Relaxed structures from a DFT study of atomic Ni adsorbed on Al/Ni-terminated NiAl(110) precovered with 5.3 Al(CH3) per nm²

They can include metastable forms and reference structures, such as a clean host or a free molecule. Learned potentials proposed many of the starting structures, and made any amorphous part.

A slab (Al37C5H15Ni33), relaxed in rev-vdW-DF2 with the first 32 atoms held:
90
Lattice="9.9787 0 0 -3.3262 9.408 0 0 0 25" pbc="T T F"
Ni 0 0 6
Al 2.495 0 6
Ni 4.989 0 6
Al 7.484 0 6
Al -0.832 2.352 6
Ni 1.663 2.352 6
Al 4.158 2.352 6
Ni 6.652 2.352 6
Ni -1.663 4.704 6
Al 0.832 4.704 6
Ni 3.326 4.704 6
Al 5.821 4.704 6
Al -2.495 7.056 6
Ni 0 7.056 6
Al 2.495 7.056 6
Ni 4.989 7.056 6
Al 0.832 1.176 8.037
Ni 3.326 1.176 8.037
Al 5.821 1.176 8.037
Ni 8.316 1.176 8.037
Ni 0 3.528 8.037
Al 2.495 3.528 8.037
Ni 4.989 3.528 8.037
Al 7.484 3.528 8.037
Al -0.832 5.88 8.037
Ni 1.663 5.88 8.037
Al 4.158 5.88 8.037
Ni 6.653 5.88 8.037
Ni -1.663 8.232 8.037
Al 0.832 8.232 8.037
Ni 3.326 8.232 8.037
Al 5.821 8.232 8.037
Ni 0.005 0 10.042
Al 2.502 0.011 10.018
Al -0.828 2.362 10.037
Ni 1.672 2.35 10.046
Al 0.825 4.7 10.046
Ni 3.327 4.707 10.049
Ni 4.994 7.037 10.046
Ni 0.013 7.06 10.041
Ni 4.985 0.002 10.053
Al 4.162 2.36 10.072
Ni 6.642 2.354 10.094
Al 5.829 4.687 10.12
Ni 8.296 4.71 10.098
Al 7.488 7.036 10.06
Al 2.513 7.079 10.071
Al 4.144 9.385 10.068
Ni 3.281 1.152 12.019
Ni 8.337 1.19 11.982
Ni -0.001 3.509 11.979
Al 4.165 5.81 12.044
Ni 1.655 5.903 12
Ni -1.605 8.254 11.961
Al 5.86 8.263 12.042
Al 5.856 1.103 12.121
Al 2.442 3.559 12.124
Al 0.826 1.171 12.197
Ni 4.968 3.368 12.21
Al 7.52 3.493 12.203
Al -0.759 5.872 12.175
Ni 6.791 5.911 12.188
Ni 3.322 8.208 12.229
Al 0.818 8.254 12.162
Ni 5.045 7.048 13.896
Al 4.046 2.139 14.007
Al 5.673 4.713 13.991
Al -2.498 7.451 14.029
Al 7.817 0.021 14.076
Al 2.558 6.816 14.053
H 7.302 1.958 15.73
C 7.583 0.899 15.835
C 5.329 5.543 15.784
H 5.068 6.65 15.788
C 3.786 1.972 15.949
C 1.859 6.685 15.893
C -1.761 7.577 15.856
H -1.017 8.386 15.905
H 1.275 5.762 16.03
H 1.189 7.534 16.101
H 3.438 0.963 16.218
H -1.259 6.644 16.159
H 3.017 2.689 16.285
H 4.494 5.051 16.302
H 6.812 0.389 16.435
H 8.528 0.857 16.401
H 6.235 5.489 16.407
H 4.71 2.177 16.511
H 2.664 6.703 16.643
H -2.551 7.796 16.59

A slab (Al37C5H15Ni33), relaxed in rev-vdW-DF2 with the first 32 atoms held:
90
Lattice="9.9787 0 0 -3.3262 9.408 0 0 0 25" pbc="T T F"
Ni 0 0 6
Al 2.495 0 6
Ni 4.989 0 6
Al 7.484 0 6
Al -0.832 2.352 6
Ni 1.663 2.352 6
Al 4.158 2.352 6
Ni 6.652 2.352 6
Ni -1.663 4.704 6
Al 0.832 4.704 6
Ni 3.326 4.704 6
Al 5.821 4.704 6
Al -2.495 7.056 6
Ni 0 7.056 6
Al 2.495 7.056 6
Ni 4.989 7.056 6
Al 0.832 1.176 8.037
Ni 3.326 1.176 8.037
Al 5.821 1.176 8.037
Ni 8.316 1.176 8.037
Ni 0 3.528 8.037
Al 2.495 3.528 8.037
Ni 4.989 3.528 8.037
Al 7.484 3.528 8.037
Al -0.832 5.88 8.037
Ni 1.663 5.88 8.037
Al 4.158 5.88 8.037
Ni 6.653 5.88 8.037
Ni -1.663 8.232 8.037
Al 0.832 8.232 8.037
Ni 3.326 8.232 8.037
Al 5.821 8.232 8.037
Al 2.506 -0.001 10.049
Ni 1.654 2.35 10.042
Al 4.155 2.335 10.033
Al 0.83 4.701 10.021
Ni 3.316 4.686 10.024
Ni -0.005 7.053 10.049
Ni 0.005 0.008 10.054
Al 7.48 0.018 10.112
Al 9.139 2.34 10.074
Ni 6.661 2.352 10.069
Ni -1.661 4.703 10.08
Al 5.835 4.721 10.057
Al 7.476 7.038 10.066
Al 2.495 7.074 10.061
Ni 4.989 7.083 10.087
Ni 1.683 9.401 10.088
Ni 3.35 1.186 11.98
Ni 0.052 3.543 12.001
Ni 4.982 3.496 11.975
Al 4.101 5.804 12.006
Ni 1.624 5.869 11.981
Ni -1.637 8.189 12.009
Al 0.909 1.139 12.12
Al 7.461 3.556 12.133
Al 5.847 8.333 12.064
Al 5.809 1.204 12.186
Ni 8.329 1.273 12.225
Al 2.502 3.517 12.18
Al -0.8 5.852 12.187
Ni 6.687 5.873 12.162
Al 0.787 8.237 12.181
Ni 3.239 8.226 12.164
Ni 4.968 7.02 13.771
Al -0.67 2.539 13.989
Al 5.505 4.665 14.05
Al 2.576 6.721 14.056
Al 7.371 7.317 14.075
Al 4.288 9.335 14.13
C -0.259 2.775 15.896
H 5.554 2.831 15.887
C 5.618 3.929 15.879
H 1.174 5.659 15.938
C 1.791 6.567 15.859
C -1.917 7.435 15.919
C 7.149 0.327 16.018
H 0.691 3.323 15.996
H 1.144 7.43 16.08
H -1.303 8.34 16.05
H 6.084 0.088 16.175
H -1.286 6.564 16.158
H 7.308 1.373 16.311
H -0.153 1.807 16.409
H -1.04 3.349 16.418
H 6.559 4.23 16.369
H 4.79 4.326 16.487
H 2.576 6.524 16.63
H 7.236 7.466 16.646
H 4.406 9.094 16.698
